Relaxed structures: Pnma SrGd2O4(001) on Pm-3m SrTiO3(110)

2 cells of SrGd2O4(001) on 3 of SrTiO3(110), with [010] along [1-11]; the film is strained by −2.1% and −4.9% in the plane and +2.2% along its normal. The learned potential PET-MAD placed the film on the substrate, for up to three pairs of terminations. DFT then relaxed up to 6 Å on each side of the interface, with the rest of the substrate held and the rest of the film rigid, and the same atoms of each slab alone.

The interface (32 Gd, 127 O, 37 Sr and 21 Ti atoms), relaxed in r2SCAN+rVV10:
217
Lattice="3.902 5.5182 0 -7.804 5.5182 0 0 0 56" pbc="T T F"
O -5.85 4.438 6.614
O -1.948 4.438 6.614
O 1.954 4.438 6.614
O 0.002 2.602 7.52
O -3.9 8.12 7.52
O 0.002 8.12 7.52
Ti -1.95 3.034 7.643
Ti 1.952 3.034 7.643
Ti -1.95 8.552 7.643
Sr 0.002 0.075 7.696
Sr -3.901 5.593 7.696
Sr 0.001 5.593 7.696
O -5.852 6.721 8.933
O -1.95 6.721 8.933
O 1.952 6.721 8.933
O -1.952 3.964 9.193
O 1.951 3.964 9.193
O -1.952 9.482 9.193
O -3.902 5.501 10.428
O 0 5.502 10.428
Ti -5.851 5.583 10.42
Ti -1.949 5.583 10.42
Ti 1.953 5.583 10.42
O -3.902 11.02 10.428
Sr -3.901 2.793 10.467
Sr 0.001 2.793 10.467
Sr -3.901 8.312 10.467
O -1.951 1.38 11.813
O -5.853 4.139 11.813
O -1.951 4.139 11.813
O 1.951 4.139 11.813
O -5.853 6.898 11.813
O -1.951 6.898 11.813
Sr 0 0 13.193
O -3.902 2.759 13.193
Ti -1.951 2.759 13.193
O 0 2.759 13.193
Ti 1.951 2.759 13.193
Sr -3.902 5.518 13.193
Sr 0 5.518 13.193
O -3.902 8.277 13.193
Ti -1.951 8.277 13.193
O -1.951 1.38 14.572
O -5.853 4.139 14.572
O -1.951 4.139 14.572
O 1.951 4.139 14.572
O -5.853 6.898 14.572
O -1.951 6.898 14.572
O 0 0 15.952
Sr -3.902 2.759 15.952
Sr 0 2.759 15.952
Ti -5.853 5.518 15.952
O -3.902 5.518 15.952
Ti -1.951 5.518 15.952
O 0 5.518 15.952
Ti 1.951 5.518 15.952
Sr -3.902 8.277 15.952
O -1.951 1.38 17.331
O -5.853 4.139 17.331
O -1.951 4.139 17.331
O 1.951 4.139 17.331
O -5.853 6.898 17.331
O -1.951 6.898 17.331
Sr 0 0 18.711
O -3.902 2.759 18.711
Ti -1.951 2.759 18.711
O 0 2.759 18.711
Ti 1.951 2.759 18.711
Sr -3.902 5.518 18.711
Sr 0 5.518 18.711
O -3.902 8.277 18.711
Ti -1.951 8.277 18.711
O -1.97 4.171 20.028
O 1.991 4.189 20.005
O -1.98 1.416 20.138
O -5.882 4.161 20.094
O -1.955 6.906 20.1
O -5.854 6.934 20.155
Sr -0.046 2.754 21.44
Sr 0.003 8.229 21.391
Sr -3.892 8.271 21.382
O 0.012 0.091 21.491
O -0.016 5.424 21.472
Ti -5.866 5.547 21.476
O -3.943 5.491 21.452
Ti -1.949 5.518 21.476
Ti 1.981 5.461 21.528
O 2.068 3.944 22.642
O -2.106 3.988 22.733
O -2.114 9.549 22.83
O -1.953 6.831 22.867
O -5.752 6.816 23.033
O 1.891 6.766 22.988
O -0.047 2.827 24.124
Sr -0.003 5.426 24.096
Sr -3.857 5.612 24.051
Ti -2.043 2.822 24.305
Ti -1.861 8.48 24.334
Sr 0.02 0.087 24.352
Ti 1.759 2.779 24.355
O -0.087 7.9 24.597
O 2.046 4.318 25.102
O -3.268 7.688 25.218
O -2.193 4.371 25.305
O -5.522 4.413 25.42
O -1.653 1.849 25.938
O -6.164 7.319 26.117
O 0.082 5.076 26.491
O -4.093 10.189 26.836
Sr -3.618 3.364 27.009
Sr -1.737 6.22 27.059
Gd -0.1 3.047 27.164
Gd 1.918 5.707 27.367
Gd -4.268 8.146 27.453
Gd -6.153 5.363 27.552
O -3.951 5.788 27.775
O -2.028 8.568 27.858
O -1.697 4.1 28.643
O 1.533 3.82 28.728
O 0.279 6.958 28.737
O -0.363 1.305 28.804
O -3.988 7.861 29.739
O -5.923 5.122 29.8
Gd -1.998 2.326 30.143
Gd -0.07 5.07 30.089
Gd -3.686 5.585 30.078
Gd -1.71 8.331 30.079
Sr -6.313 7.456 30.63
Sr -4.326 10.178 30.651
O -1.698 6.235 31.02
O -3.65 3.501 31.064
O -0.514 3.368 31.431
O 1.45 6.049 31.381
O -4.42 6.1 32.205
O -2.469 8.859 32.205
O 0.258 0.735 32.626
O 2.209 3.494 32.626
Sr -2.395 4.662 32.998
Sr -0.444 7.421 32.998
Gd 0.229 2.847 33.547
Gd -5.891 5.074 33.498
Gd 2.18 5.606 33.547
Gd -3.94 7.833 33.498
O -1.976 2.295 33.907
O -0.025 5.054 33.907
O -4.274 3.975 34.708
O -2.323 6.735 34.708
O -5.416 6.773 35.045
O -3.465 9.532 35.045
O 0.093 2.937 35.847
O 2.044 5.696 35.847
Gd -2.112 2.386 36.207
Gd -0.161 5.145 36.207
Gd -3.796 5.677 36.254
Gd -1.845 8.436 36.254
Sr -7.293 6.085 36.755
Sr -5.342 8.844 36.755
O -2.143 4.497 37.126
O -0.192 7.256 37.126
O -5.268 4.65 37.549
O -3.317 7.409 37.549
O -1.364 1.889 38.328
O 0.587 4.648 38.328
O -6.045 7.256 38.754
O -4.093 10.015 38.754
Sr -3.392 3.325 39.123
Sr -1.441 6.084 39.123
Gd 0.105 2.918 39.624
Gd 2.056 5.678 39.624
Gd -6.015 5.146 39.672
Gd -4.064 7.905 39.672
O -3.81 5.695 40.032
O -1.859 8.454 40.032
O -1.514 4.015 40.832
O 0.437 6.774 40.832
O -0.372 1.217 41.17
O 1.579 3.976 41.17
O -5.879 5.053 41.971
O -3.928 7.812 41.971
Gd -3.674 5.604 42.332
Gd -1.723 8.364 42.332
Gd -1.99 2.315 42.379
Gd -0.039 5.074 42.379
Sr -6.298 7.425 42.88
Sr -4.347 10.184 42.88
O -3.645 3.493 43.252
O -1.694 6.252 43.252
O -0.518 3.341 43.673
O 1.433 6.1 43.673
O -4.42 6.1 44.454
O -2.469 8.859 44.454
O 0.241 0.734 44.846
O 2.192 3.493 44.846
Sr -2.419 4.685 45.222
Sr -0.468 7.444 45.222
Gd -5.9 5.078 45.731
Gd -3.949 7.837 45.731
Gd 0.231 2.812 45.774
Gd 2.182 5.571 45.774
O -1.994 2.315 46.064
O -0.043 5.074 46.064
O -4.293 3.943 46.959
O -2.342 6.702 46.959
O -5.611 6.941 47.115
O -3.66 9.7 47.115
O -0.067 3.021 48.143
O 1.884 5.78 48.143
Gd -2.428 2.623 48.202
Gd -0.477 5.382 48.202
Gd -3.95 5.765 48.616
Gd -1.999 8.524 48.616
Sr 0.348 0.657 48.715
Sr 2.299 3.417 48.715
O -2.239 4.559 49.101
O -0.288 7.318 49.101
O -5.706 4.938 49.514
O -3.755 7.697 49.514

The strained slab of Pnma SrGd2O4(001) alone (32 Gd, 64 O and 16 Sr atoms), relaxed in r2SCAN+rVV10:
112
Lattice="3.902 5.5182 0 -7.804 5.5182 0 0 0 38.4" pbc="T T F"
O -1.989 2.247 7.528
O -0.038 5.006 7.528
O -6.296 7.362 7.889
O -4.345 10.121 7.889
Gd -0.202 3.052 8.429
Sr -3.72 3.47 8.356
Gd 1.749 5.811 8.429
Sr -1.769 6.229 8.356
Gd -6.5 5.436 8.874
O -4.119 5.822 8.934
Gd -4.549 8.195 8.874
O -2.168 8.581 8.934
O -1.88 4.239 9.97
O 0.071 6.998 9.97
O -0.506 1.198 10.096
O 1.445 3.957 10.096
O -6.045 5.114 11.049
O -4.094 7.872 11.049
Gd -3.787 5.587 11.313
Gd -1.836 8.346 11.313
Gd -2.121 2.34 11.366
Gd -0.17 5.099 11.366
Sr 1.37 1.94 11.921
Sr 3.321 4.699 11.921
O -3.783 3.514 12.293
O -1.832 6.273 12.293
O -0.647 3.368 12.668
O 1.304 6.127 12.668
O -4.549 6.123 13.456
O -2.598 8.882 13.456
O 0.129 0.758 13.877
O 2.08 3.517 13.877
Sr -2.524 4.685 14.249
Sr -0.573 7.444 14.249
Gd -6.02 5.097 14.75
Gd -4.069 7.856 14.75
Gd 0.101 2.87 14.799
Gd 2.052 5.629 14.799
O -2.105 2.318 15.158
O -0.154 5.077 15.158
O -4.402 3.998 15.96
O -2.451 6.758 15.96
O -5.545 6.796 16.297
O -3.594 9.555 16.297
O -0.036 2.96 17.098
O 1.915 5.719 17.098
Gd -2.241 2.409 17.458
Gd -0.29 5.168 17.458
Gd -3.925 5.7 17.506
Gd -1.974 8.459 17.506
Sr 0.382 0.59 18.007
Sr 2.333 3.349 18.007
O -2.271 4.52 18.377
O -0.32 7.279 18.377
O -5.396 4.673 18.8
O -3.445 7.432 18.8
O -1.493 1.912 19.579
O 0.458 4.671 19.579
O -6.173 7.279 20.006
O -4.222 10.038 20.006
Sr -3.521 3.348 20.374
Sr -1.57 6.107 20.374
Gd -0.024 2.941 20.875
Gd -6.144 5.169 20.924
Gd 1.927 5.701 20.875
Gd -4.193 7.928 20.924
O -3.938 5.718 21.283
O -1.987 8.477 21.283
O -1.642 4.038 22.084
O 0.309 6.797 22.084
O -0.5 1.24 22.422
O 1.45 3.999 22.422
O -6.008 5.076 23.222
O -4.057 7.835 23.222
Gd -2.119 2.338 23.63
Gd -0.168 5.097 23.63
Gd -3.802 5.627 23.583
Gd -1.851 8.386 23.583
Sr -6.426 7.447 24.132
Sr -4.475 10.207 24.132
O -3.773 3.516 24.503
O -1.822 6.275 24.503
O -0.647 3.364 24.925
O 1.304 6.123 24.925
O -4.549 6.123 25.706
O -2.598 8.882 25.706
O 0.112 0.757 26.098
O 2.063 3.516 26.098
Sr -2.548 4.708 26.473
Sr -0.597 7.467 26.473
Gd 0.102 2.834 27.026
Gd -6.029 5.101 26.983
Gd 2.053 5.594 27.026
Gd -4.078 7.86 26.983
O -2.123 2.338 27.315
O -0.172 5.097 27.315
O -4.421 3.966 28.21
O -2.47 6.725 28.21
O -5.74 6.964 28.366
O -3.789 9.723 28.366
O -0.196 3.044 29.395
O 1.755 5.803 29.395
Gd -2.557 2.646 29.453
Gd -0.606 5.405 29.453
Gd -4.078 5.788 29.867
Gd -2.127 8.547 29.867
Sr 0.219 0.68 29.966
Sr 2.17 3.44 29.966
O -2.367 4.582 30.352
O -0.416 7.341 30.352
O -5.835 4.961 30.766
O -3.884 7.72 30.766
